Relaxed structures: Pbcn W2C(101) on F-43m BAs(111)B

2 cells of W2C(101) on 8 of BAs(111)B, with [10-1] along [10-1]; the film is strained by −3.4% and −3.5% in the plane and +3.3% along its normal. The learned potential PET-MAD placed the film on the substrate, for up to three pairs of terminations. DFT then relaxed up to 6 Å on each side of the interface, with the rest of the substrate held and the rest of the film rigid, and the same atoms of each slab alone.

The interface (64 As, 64 B, 28 C and 56 W atoms), relaxed in r2SCAN+rVV10:
212
Lattice="6.7606 0 0 0 11.7097 0 0 0 48" pbc="T T F"
B 1.694 1.057 7.304
B 0.07 3.866 7.303
B 3.316 3.871 7.305
B 5.074 6.912 7.304
B 3.451 9.72 7.303
B 6.696 9.726 7.305
As 3.495 1.893 7.444
As 6.648 1.885 7.446
As 1.692 5.016 7.444
As 0.115 7.748 7.444
As 3.268 7.74 7.446
As 5.073 10.87 7.444
As 5.074 4.883 7.505
As 1.694 10.738 7.505
B 3.39 1.949 9.594
B 6.756 1.949 9.594
B 1.693 4.89 9.593
B 0.009 7.804 9.594
B 3.376 7.804 9.594
B 5.074 10.744 9.593
B 5.074 4.881 9.651
B 1.694 10.736 9.651
As 3.387 0.005 10.299
As 6.76 0.005 10.3
As 1.693 2.931 10.285
As 5.073 2.926 10.3
As 0.007 5.86 10.299
As 3.38 5.86 10.3
As 1.693 8.781 10.3
As 5.073 8.786 10.285
B 0 0 12.357
B 3.38 0 12.357
B 1.69 2.927 12.357
B 5.07 2.927 12.357
B 0 5.855 12.357
B 3.38 5.855 12.357
B 1.69 8.782 12.357
B 5.07 8.782 12.357
As 1.69 0.976 13.047
As 5.07 0.976 13.047
As 0 3.903 13.047
As 3.38 3.903 13.047
As 1.69 6.831 13.047
As 5.07 6.831 13.047
As 0 9.758 13.047
As 3.38 9.758 13.047
B 1.69 0.976 15.117
B 5.07 0.976 15.117
B 0 3.903 15.117
B 3.38 3.903 15.117
B 1.69 6.831 15.117
B 5.07 6.831 15.117
B 0 9.758 15.117
B 3.38 9.758 15.117
As 0 1.952 15.807
As 3.38 1.952 15.807
As 1.69 4.879 15.807
As 5.07 4.879 15.807
As 0 7.807 15.807
As 3.38 7.807 15.807
As 1.69 10.734 15.807
As 5.07 10.734 15.807
B 0 1.952 17.877
B 3.38 1.952 17.877
B 1.69 4.879 17.877
B 5.07 4.879 17.877
B 0 7.807 17.877
B 3.38 7.807 17.877
B 1.69 10.734 17.877
B 5.07 10.734 17.877
As 0 0 18.567
As 3.38 0 18.567
As 1.69 2.927 18.567
As 5.07 2.927 18.567
As 0 5.855 18.567
As 3.38 5.855 18.567
As 1.69 8.782 18.567
As 5.07 8.782 18.567
B 0 0 20.637
B 3.38 0 20.637
B 1.69 2.927 20.637
B 5.07 2.927 20.637
B 0 5.855 20.637
B 3.38 5.855 20.637
B 1.69 8.782 20.637
B 5.07 8.782 20.637
As 1.69 0.976 21.327
As 5.07 0.976 21.327
As 0 3.903 21.327
As 3.38 3.903 21.327
As 1.69 6.831 21.327
As 5.07 6.831 21.327
As 0 9.758 21.327
As 3.38 9.758 21.327
B 1.682 0.969 23.388
B 5.052 0.992 23.391
B 0.008 3.913 23.401
B 3.388 3.901 23.404
B 1.684 6.825 23.375
B 5.053 6.854 23.387
B 0.016 9.768 23.403
B 3.386 9.758 23.408
As 0 7.806 24.046
As 3.346 1.945 24.111
As 6.752 1.951 24.052
As 1.711 4.879 24.081
As 5.076 4.918 24.074
As 3.343 7.801 24.1
As 1.713 10.734 24.111
As 5.082 10.761 24.077
B 6.718 1.977 26.092
B 1.724 4.855 26.14
B 5.065 4.92 26.122
B 6.742 7.818 26.081
B 5.085 10.754 26.132
B 3.294 1.962 26.212
B 3.288 7.813 26.189
B 1.726 10.705 26.195
As 5.016 2.926 26.714
As 5.025 8.745 26.688
As 0.099 0.067 26.877
As 1.569 2.955 26.912
As 0.131 5.909 26.852
As 3.38 0.012 26.985
As 3.324 5.887 26.982
As 1.588 8.778 26.964
W 5.213 4.697 28.509
W 5.243 10.469 28.518
B 2.086 1.53 29.226
B 5.358 7.188 29.246
W 0.671 3.037 29.495
W 0.504 5.908 29.521
W 0.704 8.659 29.542
W 0.57 11.69 29.493
C 5.373 3.004 29.647
C 5.44 8.745 29.638
C 2.022 4.53 29.676
C 2.011 10.275 29.664
W 3.437 0.016 29.851
W 3.438 5.991 29.913
W 3.403 3.036 30.161
W 3.449 8.855 30.155
W 5.662 1.646 31.215
W 5.573 4.444 31.32
W 5.612 10.211 31.287
W 5.62 7.399 31.427
C 0.194 0.051 31.544
C 3.645 1.457 31.511
C 0.23 5.877 31.629
C 3.584 7.335 31.552
W 1.587 1.538 31.814
W 1.667 4.434 31.833
W 1.646 10.286 31.825
W 1.571 7.397 31.863
W 3.684 0.028 33.029
W 3.805 2.931 33.041
W 3.71 5.897 33.06
W 3.788 8.818 33.055
C 1.78 2.954 33.343
C 5.149 4.461 33.398
C 1.767 8.827 33.352
C 5.145 10.338 33.366
W 6.606 0.046 33.636
W 6.507 2.918 33.609
W 6.604 5.884 33.694
W 6.512 8.821 33.676
W 1.902 4.43 34.846
W 1.902 10.284 34.846
W 1.985 1.521 34.869
W 1.985 7.375 34.869
C 3.328 0.007 35.16
C 6.721 1.519 35.157
C 3.328 5.862 35.16
C 6.721 7.374 35.157
W 4.689 1.527 35.428
W 4.689 7.382 35.428
W 4.765 4.433 35.462
W 4.765 10.288 35.462
W 0.057 0.029 36.64
W 0.057 5.884 36.64
W 0.157 2.935 36.669
W 0.157 8.79 36.669
C 4.901 2.973 36.973
C 1.494 4.469 36.975
C 4.901 8.828 36.973
C 1.494 10.324 36.975
W 2.878 2.973 37.207
W 2.878 8.828 37.207
W 2.923 0.063 37.254
W 2.923 5.918 37.254
W 5.115 1.536 38.511
W 5.039 4.457 38.53
W 5.115 7.39 38.511
W 5.039 10.312 38.53
C 3.07 1.526 38.727
C 3.07 7.381 38.727
C 6.446 0.024 38.866
W 1.037 1.513 38.936
C 6.446 5.878 38.866
W 1.037 7.368 38.936
W 1.12 4.453 39.075
W 1.12 10.308 39.075
W 3.297 5.745 40.042
W 3.297 11.6 40.042
W 3.102 2.955 40.186
W 3.102 8.81 40.186
C 1.161 2.847 40.623
W 5.926 2.938 40.564
C 1.161 8.702 40.623
W 5.926 8.793 40.564
C 4.555 4.368 40.765
C 4.555 10.223 40.765

The strained slab of Pbcn W2C(101) alone (28 C and 56 W atoms), relaxed in r2SCAN+rVV10:
84
Lattice="6.7606 0 0 0 11.7097 0 0 0 25.6" pbc="T T F"
W 5.298 4.906 6.793
W 5.298 10.761 6.793
C 2.085 4.556 7.328
C 2.085 10.411 7.328
W 0.68 0.155 7.634
C 5.357 3.075 7.631
W 0.68 6.01 7.634
C 5.357 8.93 7.631
W 0.684 3.041 7.686
W 0.683 8.895 7.686
W 3.41 0.051 8.284
W 3.366 3.203 8.269
W 3.41 5.905 8.284
W 3.366 9.057 8.269
W 5.589 1.745 9.291
W 5.55 4.61 9.332
W 5.589 7.6 9.291
W 5.55 10.465 9.332
C 3.562 1.647 9.646
C 3.562 7.502 9.646
C 0.2 0.219 9.654
C 0.2 6.074 9.654
W 1.516 1.757 9.918
W 1.516 7.612 9.918
W 1.657 4.637 9.992
W 1.657 10.492 9.992
W 3.677 0.212 11.14
W 3.677 6.067 11.14
W 3.763 3.098 11.151
W 3.763 8.953 11.151
C 1.737 3.134 11.457
C 5.11 4.625 11.462
C 1.737 8.989 11.457
C 5.11 10.48 11.462
W 6.458 3.087 11.729
W 6.458 8.942 11.729
W 6.55 0.207 11.752
W 6.55 6.061 11.752
W 1.863 4.597 12.945
W 1.863 10.452 12.945
W 1.946 1.688 12.968
W 1.946 7.543 12.968
C 3.289 0.174 13.259
C 6.682 1.686 13.256
C 3.289 6.029 13.259
C 6.682 7.541 13.256
W 4.65 1.694 13.527
W 4.65 7.549 13.527
W 4.726 4.601 13.561
W 4.726 10.456 13.561
W 0.018 0.197 14.739
W 0.018 6.052 14.739
W 0.118 3.102 14.769
W 0.118 8.957 14.769
C 4.862 3.141 15.072
C 1.455 4.636 15.074
C 4.862 8.996 15.072
C 1.455 10.491 15.074
W 2.839 3.14 15.306
W 2.839 8.995 15.306
W 2.884 0.23 15.353
W 2.884 6.085 15.353
W 5.076 1.703 16.61
W 5 4.625 16.629
W 5.076 7.558 16.61
W 5 10.48 16.629
C 3.031 1.693 16.826
C 3.031 7.548 16.826
C 6.407 0.191 16.965
W 0.998 1.68 17.035
C 6.407 6.046 16.965
W 0.998 7.535 17.035
W 1.081 4.62 17.174
W 1.081 10.475 17.174
W 3.258 0.058 18.142
W 3.258 5.913 18.142
W 3.063 3.122 18.285
W 3.063 8.977 18.285
C 1.122 3.015 18.722
W 5.887 3.105 18.663
C 1.122 8.869 18.722
W 5.887 8.96 18.663
C 4.516 4.535 18.864
C 4.516 10.39 18.864

The interface (64 As, 64 B, 28 C and 56 W atoms), relaxed in r2SCAN+rVV10:
212
Lattice="6.7606 0 0 0 11.7097 0 0 0 48" pbc="T T F"
B 1.694 1.057 7.402
B 0.07 3.866 7.401
B 3.316 3.871 7.403
B 5.074 6.912 7.402
B 3.451 9.72 7.401
B 6.696 9.726 7.403
As 3.495 1.893 7.542
As 6.648 1.885 7.544
As 1.692 5.016 7.542
As 0.115 7.748 7.542
As 3.268 7.74 7.544
As 5.073 10.87 7.542
As 5.074 4.883 7.603
As 1.694 10.738 7.603
B 3.39 1.949 9.692
B 6.756 1.949 9.691
B 1.693 4.89 9.691
B 5.074 4.881 9.749
B 0.009 7.804 9.692
B 3.376 7.804 9.691
B 1.694 10.736 9.749
B 5.074 10.744 9.691
As 3.387 0.005 10.397
As 6.76 0.005 10.398
As 1.693 2.931 10.383
As 5.073 2.926 10.397
As 0.007 5.86 10.397
As 3.38 5.86 10.398
As 1.693 8.781 10.397
As 5.073 8.786 10.383
B 0 0 12.455
B 3.38 0 12.455
B 1.69 2.927 12.455
B 5.07 2.927 12.455
B 0 5.855 12.455
B 3.38 5.855 12.455
B 1.69 8.782 12.455
B 5.07 8.782 12.455
As 1.69 0.976 13.145
As 5.07 0.976 13.145
As 0 3.903 13.145
As 3.38 3.903 13.145
As 1.69 6.831 13.145
As 5.07 6.831 13.145
As 0 9.758 13.145
As 3.38 9.758 13.145
B 1.69 0.976 15.215
B 5.07 0.976 15.215
B 0 3.903 15.215
B 3.38 3.903 15.215
B 1.69 6.831 15.215
B 5.07 6.831 15.215
B 0 9.758 15.215
B 3.38 9.758 15.215
As 0 1.952 15.905
As 3.38 1.952 15.905
As 1.69 4.879 15.905
As 5.07 4.879 15.905
As 0 7.807 15.905
As 3.38 7.807 15.905
As 1.69 10.734 15.905
As 5.07 10.734 15.905
B 0 1.952 17.975
B 3.38 1.952 17.975
B 1.69 4.879 17.975
B 5.07 4.879 17.975
B 0 7.807 17.975
B 3.38 7.807 17.975
B 1.69 10.734 17.975
B 5.07 10.734 17.975
As 0 0 18.665
As 3.38 0 18.665
As 1.69 2.927 18.665
As 5.07 2.927 18.665
As 0 5.855 18.665
As 3.38 5.855 18.665
As 1.69 8.782 18.665
As 5.07 8.782 18.665
B 0 0 20.735
B 3.38 0 20.735
B 1.69 2.927 20.735
B 5.07 2.927 20.735
B 0 5.855 20.735
B 3.38 5.855 20.735
B 1.69 8.782 20.735
B 5.07 8.782 20.735
As 1.69 0.976 21.425
As 5.07 0.976 21.425
As 0 3.903 21.425
As 3.38 3.903 21.425
As 1.69 6.831 21.425
As 5.07 6.831 21.425
As 0 9.758 21.425
As 3.38 9.758 21.425
B 1.703 0.97 23.493
B 5.066 0.977 23.487
B 3.389 3.892 23.487
B 6.758 3.902 23.484
B 1.687 6.841 23.503
B 5.061 6.819 23.512
B 3.382 9.741 23.483
B 6.752 9.757 23.484
As 0.005 1.945 24.146
As 1.702 4.879 24.133
As 1.698 10.717 24.145
As 3.392 1.949 24.228
As 5.065 4.86 24.203
As 3.38 7.801 24.234
As 6.741 7.816 24.192
As 5.056 10.735 24.159
B 6.753 1.929 26.195
B 1.707 4.907 26.156
B 1.697 10.717 26.178
B 5.041 10.769 26.205
B 5.075 4.842 26.279
B 6.757 7.799 26.285
B 3.414 1.919 26.361
B 3.357 7.771 26.364
As 1.685 2.963 26.851
As 0.015 5.823 26.893
As 0.019 11.677 26.861
As 3.379 5.792 27.026
As 1.664 8.817 26.992
As 5.048 8.852 26.985
As 3.332 11.662 27.008
As 5.151 2.903 27.079
B 1.721 3.937 28.899
B 4.988 9.744 28.938
W 0.2 2.511 29.182
W 0.314 8.463 29.295
C 1.643 1.06 29.401
W 0.242 5.525 29.418
C 1.719 6.99 29.422
W 0.242 11.257 29.395
C 5.056 11.313 29.362
C 5.055 5.388 29.453
W 3.082 5.465 29.705
W 3.12 11.323 29.701
W 3.154 8.427 29.843
W 3.073 2.466 29.965
W 5.191 1.042 30.959
W 5.161 6.948 30.966
W 5.258 4.049 31.081
W 5.26 9.871 31.135
C 6.617 2.506 31.267
C 3.242 4.04 31.305
C 6.632 8.332 31.337
C 3.233 9.917 31.28
W 1.224 4.036 31.537
W 1.291 1.063 31.558
W 1.355 6.939 31.572
W 1.236 9.874 31.572
W 3.348 2.522 32.79
W 3.43 5.43 32.835
W 3.354 8.407 32.797
W 3.428 11.299 32.838
C 4.799 1.105 33.072
C 1.399 5.453 33.078
C 4.792 6.96 33.09
C 1.4 11.313 33.082
W 6.232 2.538 33.382
W 6.136 5.426 33.364
W 6.236 8.386 33.403
W 6.146 11.305 33.406
W 1.531 1.079 34.58
W 1.614 4.025 34.602
W 1.531 6.934 34.58
W 1.614 9.88 34.602
C 2.957 2.511 34.893
C 6.35 4.023 34.89
C 2.957 8.366 34.893
C 6.35 9.878 34.89
W 4.394 1.083 35.196
W 4.318 4.031 35.162
W 4.394 6.938 35.196
W 4.318 9.886 35.162
W 6.456 2.545 36.381
W 6.548 5.445 36.412
W 6.456 8.4 36.381
W 6.548 11.3 36.412
C 1.123 1.115 36.724
C 4.521 5.472 36.675
C 1.123 6.97 36.724
C 4.521 11.327 36.675
W 2.493 5.459 36.949
W 2.493 11.314 36.949
W 2.559 2.549 36.995
W 2.559 8.404 36.995
W 4.598 1.077 38.206
W 4.719 4.057 38.22
W 4.598 6.931 38.206
W 4.719 9.912 38.22
C 6.07 2.499 38.468
C 2.699 4.035 38.488
C 6.07 8.354 38.468
C 2.699 9.89 38.488
W 0.688 4.022 38.728
W 0.688 9.877 38.728
W 0.772 1.083 38.871
W 0.772 6.938 38.871
W 2.93 2.428 39.819
W 2.93 8.283 39.819
W 2.794 5.541 39.928
W 2.794 11.395 39.928
W 5.562 2.535 40.425
W 5.65 5.3 40.41
C 0.858 5.41 40.424
W 5.562 8.39 40.425
W 5.65 11.155 40.41
C 0.858 11.265 40.424
C 4.235 0.989 40.638
C 4.235 6.844 40.638

The strained slab of Pbcn W2C(101) alone (28 C and 56 W atoms), relaxed in r2SCAN+rVV10:
84
Lattice="6.7606 0 0 0 11.7097 0 0 0 25.6" pbc="T T F"
C 1.737 0.959 6.925
C 1.737 6.814 6.925
W 0.459 2.524 7.298
W 0.285 5.349 7.328
C 5.057 5.351 7.278
W 0.459 8.379 7.298
W 0.284 11.204 7.328
C 5.057 11.205 7.278
W 3.126 5.489 7.753
W 3.126 11.344 7.753
W 3.038 2.343 7.928
W 3.038 8.197 7.928
W 5.196 1.075 8.832
W 5.196 6.929 8.832
W 5.246 4.01 8.958
W 5.246 9.864 8.958
C 6.632 2.489 9.239
C 3.234 3.985 9.207
C 6.632 8.344 9.239
C 3.234 9.84 9.207
W 1.341 1.058 9.485
W 1.22 4.044 9.47
W 1.341 6.913 9.485
W 1.22 9.899 9.47
W 3.369 2.512 10.716
W 3.429 5.415 10.723
W 3.369 8.367 10.716
W 3.429 11.27 10.723
C 4.804 1.071 10.961
C 1.397 5.439 11.004
C 4.804 6.926 10.961
C 1.397 11.294 11.004
W 6.234 2.505 11.312
W 6.126 5.393 11.296
W 6.234 8.36 11.312
W 6.126 11.248 11.296
W 1.541 1.049 12.493
W 1.624 3.995 12.516
W 1.541 6.904 12.493
W 1.624 9.85 12.516
C 2.967 2.482 12.807
C 6.36 3.994 12.803
C 2.967 8.337 12.807
C 6.36 9.849 12.803
W 4.404 1.053 13.109
W 4.328 4.002 13.075
W 4.404 6.908 13.109
W 4.328 9.857 13.075
W 6.465 2.515 14.294
W 6.558 5.415 14.325
W 6.465 8.37 14.294
W 6.558 11.27 14.325
C 1.132 1.086 14.638
C 4.531 5.443 14.588
C 1.132 6.941 14.638
C 4.531 11.297 14.588
W 2.569 2.52 14.909
W 2.502 5.429 14.863
W 2.569 8.374 14.909
W 2.502 11.284 14.863
W 4.608 1.047 16.119
W 4.729 4.027 16.134
W 4.608 6.902 16.119
W 4.729 9.882 16.134
C 6.08 2.469 16.382
C 2.708 4.005 16.401
C 6.08 8.324 16.382
C 2.708 9.86 16.401
W 0.698 3.992 16.642
W 0.698 9.847 16.642
W 0.782 1.053 16.785
W 0.782 6.908 16.785
W 2.94 2.399 17.732
W 2.94 8.254 17.732
W 2.804 5.511 17.842
W 2.804 11.366 17.842
W 5.572 2.506 18.338
W 5.66 5.271 18.324
C 0.868 5.38 18.338
W 5.572 8.361 18.338
W 5.66 11.125 18.324
C 0.868 11.235 18.338
C 4.245 0.96 18.552
C 4.245 6.814 18.552

The interface (64 As, 64 B, 28 C and 56 W atoms), relaxed in r2SCAN+rVV10:
212
Lattice="6.7606 0 0 0 11.7097 0 0 0 48" pbc="T T F"
B 1.694 1.057 7.088
B 0.07 3.866 7.087
B 3.316 3.871 7.09
B 5.074 6.912 7.088
B 3.451 9.72 7.087
B 6.696 9.726 7.09
As 3.495 1.893 7.228
As 6.648 1.885 7.231
As 1.692 5.016 7.229
As 0.115 7.748 7.228
As 3.268 7.74 7.231
As 5.073 10.87 7.229
As 5.074 4.883 7.29
As 1.694 10.738 7.29
B 3.39 1.949 9.379
B 6.756 1.949 9.378
B 1.693 4.89 9.378
B 5.074 4.881 9.435
B 0.009 7.804 9.379
B 3.376 7.804 9.378
B 1.694 10.736 9.435
B 5.074 10.744 9.378
As 3.387 0.005 10.084
As 6.76 0.005 10.084
As 1.693 2.931 10.07
As 5.073 2.926 10.084
As 0.007 5.86 10.084
As 3.38 5.86 10.084
As 1.693 8.781 10.084
As 5.073 8.786 10.07
B 0 0 12.142
B 3.38 0 12.142
B 1.69 2.927 12.142
B 5.07 2.927 12.142
B 0 5.855 12.142
B 3.38 5.855 12.142
B 1.69 8.782 12.142
B 5.07 8.782 12.142
As 1.69 0.976 12.832
As 5.07 0.976 12.832
As 0 3.903 12.832
As 3.38 3.903 12.832
As 1.69 6.831 12.832
As 5.07 6.831 12.832
As 0 9.758 12.832
As 3.38 9.758 12.832
B 1.69 0.976 14.902
B 5.07 0.976 14.902
B 0 3.903 14.902
B 3.38 3.903 14.902
B 1.69 6.831 14.902
B 5.07 6.831 14.902
B 0 9.758 14.902
B 3.38 9.758 14.902
As 0 1.952 15.592
As 3.38 1.952 15.592
As 1.69 4.879 15.592
As 5.07 4.879 15.592
As 0 7.807 15.592
As 3.38 7.807 15.592
As 1.69 10.734 15.592
As 5.07 10.734 15.592
B 0 1.952 17.662
B 3.38 1.952 17.662
B 1.69 4.879 17.662
B 5.07 4.879 17.662
B 0 7.807 17.662
B 3.38 7.807 17.662
B 1.69 10.734 17.662
B 5.07 10.734 17.662
As 0 0 18.352
As 3.38 0 18.352
As 1.69 2.927 18.352
As 5.07 2.927 18.352
As 0 5.855 18.352
As 3.38 5.855 18.352
As 1.69 8.782 18.352
As 5.07 8.782 18.352
B 0 0 20.422
B 3.38 0 20.422
B 1.69 2.927 20.422
B 5.07 2.927 20.422
B 0 5.855 20.422
B 3.38 5.855 20.422
B 1.69 8.782 20.422
B 5.07 8.782 20.422
As 1.69 0.976 21.112
As 5.07 0.976 21.112
As 0 3.903 21.112
As 3.38 3.903 21.112
As 1.69 6.831 21.112
As 5.07 6.831 21.112
As 0 9.758 21.112
As 3.38 9.758 21.112
B 1.708 0.963 23.206
B 5.087 0.985 23.186
B 0.015 3.888 23.157
B 3.387 3.897 23.164
B 1.682 6.843 23.186
B 5.058 6.824 23.193
B 0.01 9.74 23.159
B 3.381 9.753 23.178
As 1.694 4.885 23.82
As 5.087 4.851 23.83
As 5.093 10.726 23.81
As 0.025 1.946 23.89
As 3.4 1.965 23.91
As 3.365 7.82 23.918
As 6.741 7.799 23.884
As 1.686 10.704 23.885
B 1.701 4.914 25.846
B 5.114 10.754 25.827
B 5.116 4.836 25.865
B 0.044 1.938 25.979
B 3.443 1.968 26.029
B 6.732 7.785 25.971
B 1.675 10.672 25.962
B 3.322 7.811 26.052
As 3.432 5.814 26.536
As 3.41 11.669 26.526
As 1.728 3.001 26.623
As 6.749 5.812 26.617
As 5.029 8.84 26.639
As 5.158 2.935 26.747
As 0.019 11.673 26.66
As 1.588 8.736 26.822
B 1.423 3.819 28.499
B 5.041 9.739 28.564
C 1.824 5.306 28.927
C 4.998 1.121 29.016
W 3.791 5.414 29.041
C 5.151 6.879 29.034
W 3.677 11.36 29.003
C 1.717 11.351 29.081
W 6.521 8.33 29.239
W 6.317 2.594 29.277
W 6.61 5.399 29.285
W 6.484 11.347 29.314
W 1.877 6.805 30.486
W 1.776 1.12 30.577
W 1.921 9.833 30.582
W 1.884 3.929 30.694
C 3.26 2.443 30.813
C 6.605 3.976 30.829
C 3.245 8.298 30.79
C 6.655 9.81 30.754
W 4.64 9.78 30.996
W 4.726 6.904 31.113
W 4.693 1.053 31.152
W 4.609 3.923 31.154
W 6.737 2.494 32.34
W 0.08 5.412 32.345
W 6.737 8.358 32.316
W 0.072 11.227 32.324
C 1.43 1.041 32.639
C 4.801 5.41 32.612
C 1.43 6.916 32.59
C 4.797 11.214 32.574
W 2.786 5.384 32.919
W 2.868 8.323 32.924
W 2.772 11.191 32.859
W 2.879 2.452 32.959
W 4.931 1.011 34.12
W 4.931 6.886 34.119
W 5.033 9.849 34.13
W 5.032 3.997 34.152
C 6.377 2.448 34.428
C 3.009 3.96 34.424
C 6.377 8.303 34.428
C 3.009 9.815 34.424
W 1.053 1.02 34.73
W 0.977 3.968 34.696
W 1.053 6.875 34.73
W 0.977 9.823 34.696
W 3.107 2.485 35.922
W 3.202 5.384 35.949
W 3.107 8.34 35.922
W 3.202 11.239 35.949
C 4.553 1.058 36.203
C 1.175 5.412 36.216
C 4.553 6.912 36.203
C 1.175 11.267 36.216
W 5.91 5.393 36.504
W 5.91 11.248 36.504
W 5.989 2.485 36.553
W 5.989 8.34 36.553
W 1.272 1.035 37.728
W 1.361 4 37.745
W 1.272 6.89 37.728
W 1.361 9.855 37.745
C 2.718 2.483 38.039
C 6.089 3.936 38.047
C 2.718 8.338 38.039
C 6.089 9.79 38.047
W 4.136 1.007 38.314
W 4.066 4.042 38.312
W 4.136 6.862 38.314
W 4.066 9.897 38.312
W 6.289 5.478 39.423
W 6.289 11.333 39.423
W 6.227 2.361 39.477
W 6.227 8.216 39.477
W 2.271 5.287 39.987
C 4.318 5.322 39.994
W 2.271 11.142 39.987
C 4.318 11.177 39.994
C 0.916 1.014 40.073
W 2.332 2.457 40.06
C 0.916 6.869 40.073
W 2.332 8.312 40.06
W 4.395 1.239 40.938
W 4.395 7.094 40.938

The strained slab of Pbcn W2C(101) alone (28 C and 56 W atoms), relaxed in r2SCAN+rVV10:
84
Lattice="6.7606 0 0 0 11.7097 0 0 0 25.6" pbc="T T F"
C 5.178 0.96 6.712
C 5.178 6.815 6.712
C 1.814 5.336 6.922
C 1.814 11.191 6.922
W 3.812 5.373 6.954
W 3.812 11.228 6.954
W 6.603 5.372 7.364
W 6.603 11.226 7.364
W 6.449 2.327 7.474
W 6.449 8.181 7.474
W 1.863 1.027 8.466
W 1.93 3.928 8.525
W 1.863 6.882 8.466
W 1.93 9.782 8.525
C 3.287 2.435 8.68
C 3.287 8.29 8.68
C 6.656 3.931 8.8
C 6.656 9.786 8.8
W 4.702 1 8.938
W 4.702 6.855 8.938
W 4.622 3.935 8.999
W 4.622 9.789 8.999
W 0.037 2.477 10.287
W 0.078 5.368 10.286
W 0.037 8.332 10.287
W 0.078 11.223 10.286
C 1.465 1.017 10.537
C 4.804 5.375 10.509
C 1.465 6.872 10.537
C 4.804 11.23 10.509
W 2.789 5.314 10.81
W 2.789 11.169 10.81
W 2.904 2.435 10.862
W 2.904 8.29 10.862
W 4.947 1.002 12.027
W 4.947 6.857 12.027
W 5.053 3.974 12.087
W 5.053 9.829 12.086
C 6.396 2.42 12.358
C 3.028 3.932 12.355
C 6.396 8.275 12.358
C 3.028 9.787 12.355
W 0.996 3.94 12.626
W 0.996 9.794 12.626
W 1.072 0.991 12.661
W 1.072 6.846 12.661
W 3.126 2.456 13.852
W 3.221 5.355 13.879
W 3.126 8.311 13.852
W 3.221 11.21 13.879
C 4.572 1.029 14.133
C 1.193 5.384 14.146
C 4.572 6.884 14.133
C 1.193 11.239 14.146
W 5.929 5.365 14.434
W 5.929 11.22 14.434
W 6.007 2.456 14.483
W 6.007 8.311 14.483
W 1.291 1.007 15.659
W 1.38 3.972 15.675
W 1.291 6.862 15.659
W 1.38 9.826 15.675
C 2.737 2.455 15.969
C 6.108 3.907 15.978
C 2.737 8.31 15.969
C 6.108 9.762 15.978
W 4.154 0.979 16.244
W 4.085 4.014 16.242
W 4.154 6.834 16.244
W 4.085 9.868 16.242
W 6.246 2.333 17.407
W 6.308 5.45 17.354
W 6.246 8.188 17.407
W 6.308 11.304 17.354
W 2.29 5.259 17.917
C 4.337 5.293 17.925
W 2.29 11.114 17.917
C 4.337 11.148 17.925
C 0.935 0.985 18.003
W 2.351 2.429 17.99
C 0.935 6.84 18.003
W 2.351 8.284 17.99
W 4.414 1.211 18.868
W 4.414 7.066 18.868
